Relaxed structures from a DFT study of a neutral As atom on Si's site in clean Si(001)-2×1

They can include metastable forms and reference structures, such as a clean host or a free molecule. Learned potentials proposed many of the starting structures, and made any amorphous part.

A slab (AsH32Si223, net moment 1 μB), relaxed in r2SCAN+rVV10 with the first 64 atoms held:
256
Lattice="15.3748 0 0 0 15.3748 0 0 0 32.5" pbc="T T F"
H 1.133 1.922 6
H 2.711 1.922 6
H 4.977 1.922 6
H 6.554 1.922 6
H 8.82 1.922 6
H 10.398 1.922 6
H 12.664 1.922 6
H 14.242 1.922 6
H 1.133 5.766 6
H 2.711 5.766 6
H 4.977 5.766 6
H 6.554 5.766 6
H 8.82 5.766 6
H 10.398 5.766 6
H 12.664 5.766 6
H 14.242 5.766 6
H 1.133 9.609 6
H 2.711 9.609 6
H 4.977 9.609 6
H 6.554 9.609 6
H 8.82 9.609 6
H 10.398 9.609 6
H 12.664 9.609 6
H 14.242 9.609 6
H 1.133 13.453 6
H 2.711 13.453 6
H 4.977 13.453 6
H 6.554 13.453 6
H 8.82 13.453 6
H 10.398 13.453 6
H 12.664 13.453 6
H 14.242 13.453 6
Si 0 1.922 6.968
Si 3.844 1.922 6.968
Si 7.687 1.922 6.968
Si 11.531 1.922 6.968
Si 0 5.766 6.968
Si 3.844 5.766 6.968
Si 7.687 5.766 6.968
Si 11.531 5.766 6.968
Si 0 9.609 6.968
Si 3.844 9.609 6.968
Si 7.687 9.609 6.968
Si 11.531 9.609 6.968
Si 0 13.453 6.968
Si 3.844 13.453 6.968
Si 7.687 13.453 6.968
Si 11.531 13.453 6.968
Si 0 0 8.327
Si 3.844 0 8.327
Si 7.687 0 8.327
Si 11.531 0 8.327
Si 0 3.844 8.327
Si 3.844 3.844 8.327
Si 7.687 3.844 8.327
Si 11.531 3.844 8.327
Si 0 7.687 8.327
Si 3.844 7.687 8.327
Si 7.687 7.687 8.327
Si 11.531 7.687 8.327
Si 0 11.531 8.327
Si 3.844 11.531 8.327
Si 7.687 11.531 8.327
Si 11.531 11.531 8.327
Si 1.922 0 9.681
Si 5.766 0 9.688
Si 9.61 0 9.68
Si 13.453 0 9.688
Si 1.922 3.843 9.681
Si 5.766 3.844 9.688
Si 9.609 3.843 9.68
Si 13.453 3.844 9.688
Si 1.922 7.688 9.681
Si 5.766 7.688 9.688
Si 9.61 7.688 9.68
Si 13.453 7.688 9.688
Si 1.922 11.531 9.681
Si 5.765 11.531 9.688
Si 9.609 11.531 9.68
Si 13.453 11.531 9.688
Si 1.922 1.921 11.036
Si 5.766 1.922 11.049
Si 9.609 1.922 11.036
Si 13.453 1.922 11.049
Si 1.922 5.766 11.036
Si 5.765 5.766 11.049
Si 9.609 5.766 11.035
Si 13.453 5.766 11.049
Si 1.922 9.61 11.036
Si 5.765 9.61 11.05
Si 9.609 9.61 11.036
Si 13.453 9.609 11.049
Si 1.922 13.453 11.036
Si 5.765 13.453 11.049
Si 9.609 13.453 11.035
Si 13.453 13.453 11.049
Si 0.008 1.92 12.402
Si 3.836 1.922 12.402
Si 7.696 1.92 12.401
Si 11.523 1.921 12.401
Si 0.008 5.765 12.401
Si 3.836 5.766 12.401
Si 7.696 5.766 12.401
Si 11.523 5.765 12.401
Si 0.008 9.61 12.402
Si 3.836 9.611 12.402
Si 7.696 9.61 12.401
Si 11.523 9.611 12.401
Si 0.008 13.452 12.401
Si 3.836 13.454 12.401
Si 7.696 13.453 12.401
Si 11.523 13.453 12.401
Si 3.829 0 13.761
Si 7.697 -0.001 13.762
Si 11.515 -0.001 13.76
Si 0.016 3.843 13.76
Si 3.834 3.844 13.76
Si 7.704 3.843 13.758
Si 11.523 3.844 13.76
Si 0.01 7.687 13.76
Si 3.828 7.688 13.76
Si 7.696 7.688 13.76
Si 11.515 7.688 13.759
Si 0.015 11.531 13.761
Si 3.834 11.533 13.761
Si 7.704 11.532 13.76
Si 11.522 11.532 13.762
Si 0.009 15.373 13.761
Si 1.919 -0.001 15.146
Si 5.762 -0.001 15.095
Si 1.925 3.843 15.146
Si 5.771 3.843 15.091
Si 9.614 3.841 15.144
Si 13.458 3.842 15.093
Si 1.918 7.688 15.146
Si 5.761 7.689 15.093
Si 9.605 7.69 15.144
Si 13.448 7.689 15.091
Si 1.925 11.532 15.146
Si 5.771 11.535 15.093
Si 9.613 11.534 15.146
Si 13.456 11.532 15.096
Si 9.606 15.372 15.146
Si 13.448 15.371 15.093
Si 5.766 1.923 16.441
Si 13.456 1.918 16.439
Si 5.763 5.764 16.438
Si 13.455 5.767 16.438
Si 5.762 9.613 16.439
Si 13.452 9.608 16.442
Si 5.768 13.453 16.446
Si 13.45 13.452 16.447
Si 1.923 1.921 16.515
Si 9.611 1.92 16.514
Si 1.922 5.766 16.515
Si 9.61 5.766 16.511
Si 1.92 9.61 16.515
Si 9.608 9.611 16.514
Si 1.922 13.453 16.517
Si 9.609 13.453 16.521
Si 3.883 1.921 17.837
Si 7.651 1.916 17.837
Si 11.573 1.908 17.833
Si 15.337 1.917 17.837
Si 3.883 5.764 17.836
Si 7.649 5.764 17.831
Si 11.57 5.767 17.832
Si 15.336 5.767 17.837
Si 3.881 9.614 17.836
Si 7.646 9.622 17.833
Si 11.567 9.616 17.837
Si 15.335 9.61 17.838
Si 3.883 13.452 17.838
Si 7.651 13.455 17.846
Si 11.567 13.45 17.847
Si 15.336 13.454 17.839
Si 3.926 0 19.194
Si 7.658 0.003 19.208
Si 3.879 3.843 19.196
Si 7.6 3.843 19.192
Si 11.589 3.839 19.18
Si 15.297 3.842 19.19
Si 3.921 7.689 19.189
Si 7.63 7.692 19.18
Si 11.619 7.689 19.192
Si 15.339 7.688 19.197
Si 3.878 11.532 19.2
Si 7.611 11.534 19.207
Si 11.561 11.528 19.209
Si 15.292 11.532 19.196
Si 11.607 15.372 19.208
Si 15.34 15.373 19.202
Si 1.893 3.843 20.433
Si 9.598 3.775 20.396
Si 1.951 7.689 20.434
Si 9.621 7.755 20.396
Si 1.89 11.533 20.436
Si 1.954 15.373 20.435
Si 9.638 0.003 20.458
Si 9.58 11.528 20.457
Si 5.792 0.001 20.671
Si 5.737 3.835 20.675
Si 13.432 3.837 20.669
Si 5.786 7.692 20.668
Si 13.482 7.698 20.676
Si 5.736 11.535 20.675
Si 13.426 11.532 20.673
Si 13.482 15.37 20.678
As 9.61 5.765 21.698
Si 1.921 1.921 21.765
Si 9.615 1.915 21.814
Si 1.922 5.766 21.763
Si 1.924 9.61 21.767
Si 9.603 9.616 21.814
Si 1.922 13.453 21.771
Si 9.609 13.453 21.785
Si 5.763 1.915 22.08
Si 13.454 1.92 22.076
Si 5.769 5.766 22.058
Si 13.45 5.765 22.057
Si 5.765 9.609 22.074
Si 13.455 9.618 22.082
Si 13.451 13.447 22.081
Si 5.767 13.459 22.076
Si 3.728 1.814 23.314
Si 11.438 1.809 23.337
Si 0.112 2.028 23.309
Si 7.789 2.017 23.324
Si 0.107 5.662 23.31
Si 7.804 5.679 23.315
Si 3.737 5.869 23.311
Si 11.416 5.852 23.315
Si 3.734 9.502 23.309
Si 11.428 9.516 23.325
Si 0.117 9.718 23.315
Si 7.78 9.72 23.335
Si 0.111 13.341 23.316
Si 7.795 13.36 23.313
Si 11.419 13.546 23.316
Si 3.735 13.565 23.313
Si 8.677 0 24.049
Si 2.846 3.843 24.046
Si 0.996 7.688 24.046
Si 2.864 11.534 24.05
Si 0.985 15.372 24.049
Si 10.548 3.816 24.064
Si 8.673 7.715 24.063
Si 10.533 11.532 24.051
Si 8.324 3.856 24.743
Si 10.897 7.675 24.743
Si 3.205 0.001 24.77
Si 0.623 3.845 24.766
Si 3.218 7.686 24.766
Si 0.645 11.53 24.77
Si 8.312 11.544 24.762
Si 10.897 15.361 24.763

A slab (AsH32Si223, net moment 1 μB), relaxed in r2SCAN+rVV10 with the first 64 atoms held:
256
Lattice="15.3748 0 0 0 15.3748 0 0 0 32.5" pbc="T T F"
H 1.133 1.922 6
H 2.711 1.922 6
H 4.977 1.922 6
H 6.554 1.922 6
H 8.82 1.922 6
H 10.398 1.922 6
H 12.664 1.922 6
H 14.242 1.922 6
H 1.133 5.766 6
H 2.711 5.766 6
H 4.977 5.766 6
H 6.554 5.766 6
H 8.82 5.766 6
H 10.398 5.766 6
H 12.664 5.766 6
H 14.242 5.766 6
H 1.133 9.609 6
H 2.711 9.609 6
H 4.977 9.609 6
H 6.554 9.609 6
H 8.82 9.609 6
H 10.398 9.609 6
H 12.664 9.609 6
H 14.242 9.609 6
H 1.133 13.453 6
H 2.711 13.453 6
H 4.977 13.453 6
H 6.554 13.453 6
H 8.82 13.453 6
H 10.398 13.453 6
H 12.664 13.453 6
H 14.242 13.453 6
Si 0 1.922 6.968
Si 3.844 1.922 6.968
Si 7.687 1.922 6.968
Si 11.531 1.922 6.968
Si 0 5.766 6.968
Si 3.844 5.766 6.968
Si 7.687 5.766 6.968
Si 11.531 5.766 6.968
Si 0 9.609 6.968
Si 3.844 9.609 6.968
Si 7.687 9.609 6.968
Si 11.531 9.609 6.968
Si 0 13.453 6.968
Si 3.844 13.453 6.968
Si 7.687 13.453 6.968
Si 11.531 13.453 6.968
Si 0 0 8.327
Si 3.844 0 8.327
Si 7.687 0 8.327
Si 11.531 0 8.327
Si 0 3.844 8.327
Si 3.844 3.844 8.327
Si 7.687 3.844 8.327
Si 11.531 3.844 8.327
Si 0 7.687 8.327
Si 3.844 7.687 8.327
Si 7.687 7.687 8.327
Si 11.531 7.687 8.327
Si 0 11.531 8.327
Si 3.844 11.531 8.327
Si 7.687 11.531 8.327
Si 11.531 11.531 8.327
Si 1.922 0 9.681
Si 5.765 0 9.688
Si 9.609 0 9.68
Si 13.453 0 9.688
Si 1.922 3.843 9.681
Si 5.766 3.843 9.688
Si 9.61 3.843 9.68
Si 13.453 3.843 9.688
Si 1.922 7.688 9.681
Si 5.766 7.688 9.688
Si 9.609 7.688 9.68
Si 13.453 7.688 9.688
Si 1.922 11.531 9.681
Si 5.766 11.531 9.688
Si 9.61 11.531 9.68
Si 13.453 11.531 9.688
Si 1.922 1.921 11.036
Si 5.765 1.921 11.05
Si 9.609 1.922 11.036
Si 13.453 1.922 11.05
Si 1.922 5.766 11.036
Si 5.765 5.766 11.049
Si 9.609 5.766 11.035
Si 13.453 5.766 11.049
Si 1.922 9.61 11.036
Si 5.766 9.609 11.05
Si 9.609 9.61 11.036
Si 13.453 9.61 11.05
Si 1.922 13.453 11.036
Si 5.765 13.453 11.049
Si 9.609 13.453 11.036
Si 13.453 13.453 11.049
Si 0.008 1.921 12.402
Si 3.836 1.921 12.402
Si 7.696 1.921 12.401
Si 11.523 1.921 12.401
Si 0.008 5.765 12.401
Si 3.836 5.766 12.401
Si 7.696 5.765 12.401
Si 11.523 5.766 12.401
Si 0.008 9.61 12.402
Si 3.836 9.61 12.402
Si 7.696 9.61 12.401
Si 11.523 9.61 12.401
Si 0.008 13.453 12.401
Si 3.836 13.453 12.401
Si 7.696 13.452 12.401
Si 11.523 13.454 12.401
Si 0.015 -0.001 13.761
Si 3.834 -0.001 13.761
Si 7.704 -0.001 13.76
Si 11.522 0 13.762
Si 0.01 3.843 13.76
Si 3.828 3.844 13.76
Si 7.696 3.843 13.76
Si 11.515 3.844 13.759
Si 0.016 7.687 13.76
Si 3.834 7.688 13.76
Si 7.704 7.687 13.758
Si 11.523 7.688 13.76
Si 0.01 11.532 13.761
Si 3.829 11.532 13.761
Si 7.697 11.532 13.762
Si 11.515 11.532 13.76
Si 1.925 -0.001 15.146
Si 13.456 -0.001 15.096
Si 1.918 3.843 15.146
Si 5.761 3.842 15.093
Si 9.605 3.842 15.144
Si 13.448 3.842 15.091
Si 1.925 7.688 15.146
Si 5.771 7.689 15.091
Si 9.614 7.689 15.144
Si 13.458 7.689 15.093
Si 1.919 11.532 15.146
Si 5.762 11.532 15.096
Si 9.606 11.534 15.146
Si 13.448 11.535 15.093
Si 5.771 15.371 15.093
Si 9.613 15.372 15.146
Si 5.762 1.918 16.438
Si 13.452 1.922 16.441
Si 5.764 5.767 16.438
Si 13.455 5.764 16.439
Si 5.766 9.609 16.441
Si 13.456 9.613 16.438
Si 5.769 13.453 16.447
Si 13.45 13.453 16.447
Si 1.921 1.921 16.515
Si 9.608 1.92 16.515
Si 1.922 5.766 16.515
Si 9.609 5.766 16.511
Si 1.923 9.61 16.515
Si 9.611 9.611 16.515
Si 1.922 13.453 16.517
Si 9.609 13.453 16.521
Si 3.881 1.917 17.837
Si 7.646 1.91 17.833
Si 11.567 1.915 17.837
Si 15.335 1.921 17.837
Si 3.882 5.766 17.836
Si 7.649 5.767 17.832
Si 11.569 5.764 17.832
Si 15.336 5.765 17.837
Si 3.883 9.609 17.837
Si 7.651 9.616 17.837
Si 11.573 9.622 17.833
Si 15.337 9.614 17.837
Si 3.883 13.454 17.839
Si 7.651 13.451 17.847
Si 11.567 13.455 17.847
Si 15.336 13.452 17.839
Si 3.878 -0.001 19.201
Si 11.56 0.003 19.209
Si 15.292 0 19.195
Si 3.921 3.842 19.189
Si 7.63 3.839 19.18
Si 11.618 3.842 19.192
Si 15.339 3.843 19.197
Si 3.88 7.688 19.196
Si 7.6 7.689 19.192
Si 11.589 7.692 19.179
Si 15.297 7.69 19.19
Si 3.926 11.531 19.194
Si 7.658 11.528 19.209
Si 11.607 11.533 19.208
Si 15.34 11.533 19.202
Si 7.611 15.373 19.208
Si 1.89 -0.001 20.436
Si 1.951 3.842 20.433
Si 9.621 3.775 20.396
Si 1.893 7.689 20.433
Si 9.598 7.756 20.397
Si 1.954 11.532 20.435
Si 9.581 0.003 20.458
Si 9.638 11.527 20.459
Si 13.426 0 20.672
Si 5.786 3.838 20.668
Si 13.482 3.834 20.675
Si 5.737 7.696 20.675
Si 13.432 7.694 20.668
Si 5.792 11.531 20.671
Si 13.482 11.536 20.677
Si 5.736 15.371 20.676
As 9.61 5.765 21.696
Si 1.923 1.922 21.768
Si 9.603 1.915 21.816
Si 1.922 5.766 21.763
Si 1.921 9.61 21.767
Si 9.616 9.616 21.816
Si 1.923 13.453 21.77
Si 9.609 13.453 21.785
Si 5.764 1.921 22.075
Si 13.455 1.914 22.081
Si 5.77 5.765 22.058
Si 13.449 5.767 22.057
Si 5.763 9.616 22.08
Si 13.454 9.611 22.076
Si 5.767 13.447 22.077
Si 13.451 13.459 22.079
Si 0.116 1.811 23.316
Si 7.779 1.809 23.336
Si 3.734 2.03 23.311
Si 11.43 2.017 23.325
Si 3.737 5.664 23.31
Si 11.415 5.681 23.314
Si 7.804 5.85 23.314
Si 0.107 5.868 23.309
Si 0.111 9.501 23.31
Si 7.788 9.513 23.325
Si 3.728 9.719 23.316
Si 11.439 9.723 23.338
Si 3.735 13.344 23.314
Si 11.421 13.362 23.316
Si 7.797 13.544 23.313
Si 0.111 13.562 23.313
Si 2.861 -0.001 24.049
Si 0.996 3.841 24.046
Si 2.846 7.69 24.047
Si 0.985 11.532 24.049
Si 8.679 11.529 24.049
Si 10.536 0.002 24.051
Si 8.673 3.814 24.064
Si 10.548 7.717 24.064
Si 10.898 3.858 24.743
Si 8.322 7.672 24.742
Si 3.219 3.848 24.767
Si 0.622 7.684 24.766
Si 3.205 11.533 24.77
Si 10.899 11.546 24.763
Si 0.641 15.373 24.77
Si 8.314 15.36 24.762

A slab (AsH32Si223, net moment 1 μB), relaxed in r2SCAN+rVV10 with the first 64 atoms held:
256
Lattice="15.3748 0 0 0 15.3748 0 0 0 32.5" pbc="T T F"
H 1.133 1.922 6
H 2.711 1.922 6
H 4.977 1.922 6
H 6.554 1.922 6
H 8.82 1.922 6
H 10.398 1.922 6
H 12.664 1.922 6
H 14.242 1.922 6
H 1.133 5.766 6
H 2.711 5.766 6
H 4.977 5.766 6
H 6.554 5.766 6
H 8.82 5.766 6
H 10.398 5.766 6
H 12.664 5.766 6
H 14.242 5.766 6
H 1.133 9.609 6
H 2.711 9.609 6
H 4.977 9.609 6
H 6.554 9.609 6
H 8.82 9.609 6
H 10.398 9.609 6
H 12.664 9.609 6
H 14.242 9.609 6
H 1.133 13.453 6
H 2.711 13.453 6
H 4.977 13.453 6
H 6.554 13.453 6
H 8.82 13.453 6
H 10.398 13.453 6
H 12.664 13.453 6
H 14.242 13.453 6
Si 0 1.922 6.968
Si 3.844 1.922 6.968
Si 7.687 1.922 6.968
Si 11.531 1.922 6.968
Si 0 5.766 6.968
Si 3.844 5.766 6.968
Si 7.687 5.766 6.968
Si 11.531 5.766 6.968
Si 0 9.609 6.968
Si 3.844 9.609 6.968
Si 7.687 9.609 6.968
Si 11.531 9.609 6.968
Si 0 13.453 6.968
Si 3.844 13.453 6.968
Si 7.687 13.453 6.968
Si 11.531 13.453 6.968
Si 0 0 8.327
Si 3.844 0 8.327
Si 7.687 0 8.327
Si 11.531 0 8.327
Si 0 3.844 8.327
Si 3.844 3.844 8.327
Si 7.687 3.844 8.327
Si 11.531 3.844 8.327
Si 0 7.687 8.327
Si 3.844 7.687 8.327
Si 7.687 7.687 8.327
Si 11.531 7.687 8.327
Si 0 11.531 8.327
Si 3.844 11.531 8.327
Si 7.687 11.531 8.327
Si 11.531 11.531 8.327
Si 1.922 0 9.681
Si 5.766 0 9.688
Si 9.61 0 9.68
Si 13.453 0 9.689
Si 1.922 3.843 9.68
Si 5.765 3.843 9.688
Si 9.609 3.843 9.68
Si 13.453 3.844 9.688
Si 1.922 7.687 9.68
Si 5.766 7.687 9.688
Si 9.61 7.687 9.68
Si 13.453 7.687 9.688
Si 1.921 11.531 9.68
Si 5.765 11.531 9.688
Si 9.609 11.531 9.68
Si 13.453 11.531 9.688
Si 1.921 1.922 11.036
Si 5.766 1.922 11.049
Si 9.61 1.922 11.036
Si 1.921 5.765 11.035
Si 5.766 5.765 11.049
Si 9.61 5.765 11.035
Si 13.453 5.766 11.05
Si 1.921 9.609 11.035
Si 5.766 9.609 11.049
Si 9.61 9.609 11.035
Si 13.453 9.609 11.05
Si 1.921 13.453 11.035
Si 5.766 13.453 11.05
Si 9.61 13.453 11.036
Si 13.453 1.923 11.051
Si 13.453 13.452 11.051
Si 0.009 1.922 12.403
Si 3.835 1.921 12.401
Si 7.696 1.92 12.4
Si 11.523 1.922 12.403
Si 0.008 5.765 12.402
Si 3.835 5.764 12.4
Si 7.696 5.765 12.4
Si 11.523 5.765 12.402
Si 0.008 9.609 12.402
Si 3.835 9.611 12.4
Si 7.696 9.61 12.4
Si 11.523 9.61 12.402
Si 0.009 13.452 12.402
Si 3.835 13.454 12.4
Si 7.696 13.454 12.401
Si 11.523 13.453 12.403
Si 0.009 0 13.761
Si 3.827 0 13.76
Si 7.698 0 13.761
Si 11.516 0 13.761
Si 0.016 3.844 13.762
Si 3.833 3.843 13.76
Si 7.705 3.843 13.758
Si 11.523 3.845 13.763
Si 0.008 7.687 13.761
Si 3.825 7.688 13.757
Si 7.698 7.687 13.758
Si 11.517 7.688 13.76
Si 0.016 11.53 13.762
Si 3.833 11.532 13.76
Si 7.705 11.531 13.759
Si 11.522 11.531 13.763
Si 1.918 0 15.146
Si 5.761 0 15.091
Si 9.607 0 15.146
Si 13.449 0 15.094
Si 1.926 3.842 15.148
Si 5.771 3.838 15.088
Si 9.612 3.842 15.148
Si 13.458 3.843 15.096
Si 1.918 7.688 15.145
Si 5.761 7.687 15.086
Si 9.606 7.687 15.145
Si 13.448 7.687 15.095
Si 1.926 11.533 15.148
Si 5.771 11.537 15.089
Si 9.612 11.533 15.148
Si 13.458 11.532 15.096
Si 5.766 1.92 16.442
Si 13.454 1.921 16.444
Si 5.766 5.764 16.429
Si 13.452 5.765 16.442
Si 5.765 9.611 16.43
Si 13.452 9.61 16.442
Si 5.766 13.455 16.441
Si 13.454 13.454 16.443
Si 1.919 1.92 16.518
Si 9.613 1.92 16.518
Si 1.916 5.767 16.517
Si 9.615 5.768 16.517
Si 1.916 9.608 16.516
Si 9.615 9.607 16.517
Si 1.919 13.454 16.518
Si 9.613 13.454 16.518
Si 3.882 1.917 17.835
Si 7.65 1.916 17.835
Si 11.573 1.92 17.841
Si 15.335 1.92 17.842
Si 3.888 5.744 17.829
Si 7.642 5.746 17.829
Si 11.572 5.763 17.843
Si 15.333 5.763 17.842
Si 3.888 9.631 17.829
Si 7.643 9.628 17.829
Si 11.572 9.611 17.843
Si 15.333 9.613 17.842
Si 3.882 13.458 17.835
Si 7.65 13.459 17.835
Si 11.573 13.455 17.841
Si 15.335 13.456 17.842
Si 3.922 0 19.2
Si 7.659 0 19.203
Si 11.613 0 19.203
Si 15.341 0 19.205
Si 3.87 3.834 19.201
Si 7.616 3.834 19.198
Si 11.569 3.841 19.2
Si 15.294 3.841 19.201
Si 3.864 7.687 19.152
Si 7.704 7.687 19.155
Si 11.609 7.687 19.197
Si 15.332 7.688 19.194
Si 3.869 11.541 19.201
Si 7.616 11.541 19.198
Si 11.57 11.534 19.2
Si 15.294 11.535 19.201
Si 1.95 0.001 20.444
Si 9.642 0 20.446
Si 1.891 3.839 20.445
Si 9.588 3.837 20.44
Si 1.89 11.539 20.446
Si 9.588 11.538 20.44
Si 1.931 7.688 20.454
Si 9.644 7.686 20.463
Si 5.796 0 20.667
Si 13.483 0 20.679
Si 5.738 3.829 20.657
Si 13.426 3.842 20.677
As 5.789 7.687 20.664
Si 13.478 7.687 20.679
Si 5.738 11.546 20.657
Si 13.426 11.533 20.677
Si 1.926 1.92 21.778
Si 9.613 1.92 21.777
Si 1.915 5.761 21.771
Si 9.61 5.753 21.773
Si 1.915 9.616 21.77
Si 9.61 9.621 21.771
Si 1.925 13.458 21.78
Si 9.612 13.453 21.777
Si 5.769 1.917 22.08
Si 13.455 1.922 22.081
Si 5.758 5.711 22.11
Si 13.452 5.764 22.077
Si 13.452 9.611 22.077
Si 5.758 9.664 22.11
Si 5.768 13.458 22.081
Si 13.455 13.453 22.081
Si 3.738 1.812 23.314
Si 11.422 1.82 23.317
Si 0.116 2.024 23.314
Si 7.801 2.026 23.31
Si 0.11 5.662 23.315
Si 7.81 5.66 23.313
Si 3.712 5.883 23.311
Si 11.418 5.863 23.313
Si 3.711 9.493 23.311
Si 11.417 9.514 23.311
Si 0.11 9.71 23.314
Si 7.81 9.715 23.313
Si 0.114 13.348 23.317
Si 7.8 13.348 23.31
Si 3.737 13.565 23.314
Si 11.422 13.558 23.317
Si 8.677 0 24.045
Si 2.868 3.839 24.043
Si 10.535 3.841 24.049
Si 0.989 7.686 24.047
Si 2.866 11.538 24.041
Si 10.535 11.537 24.047
Si 0.992 15.373 24.048
Si 8.665 7.687 24.057
Si 3.213 0.001 24.772
Si 10.895 0.002 24.762
Si 0.647 3.845 24.761
Si 8.306 3.838 24.773
Si 3.213 7.689 24.784
Si 10.889 7.689 24.752
Si 0.646 11.526 24.762
Si 8.308 11.536 24.773
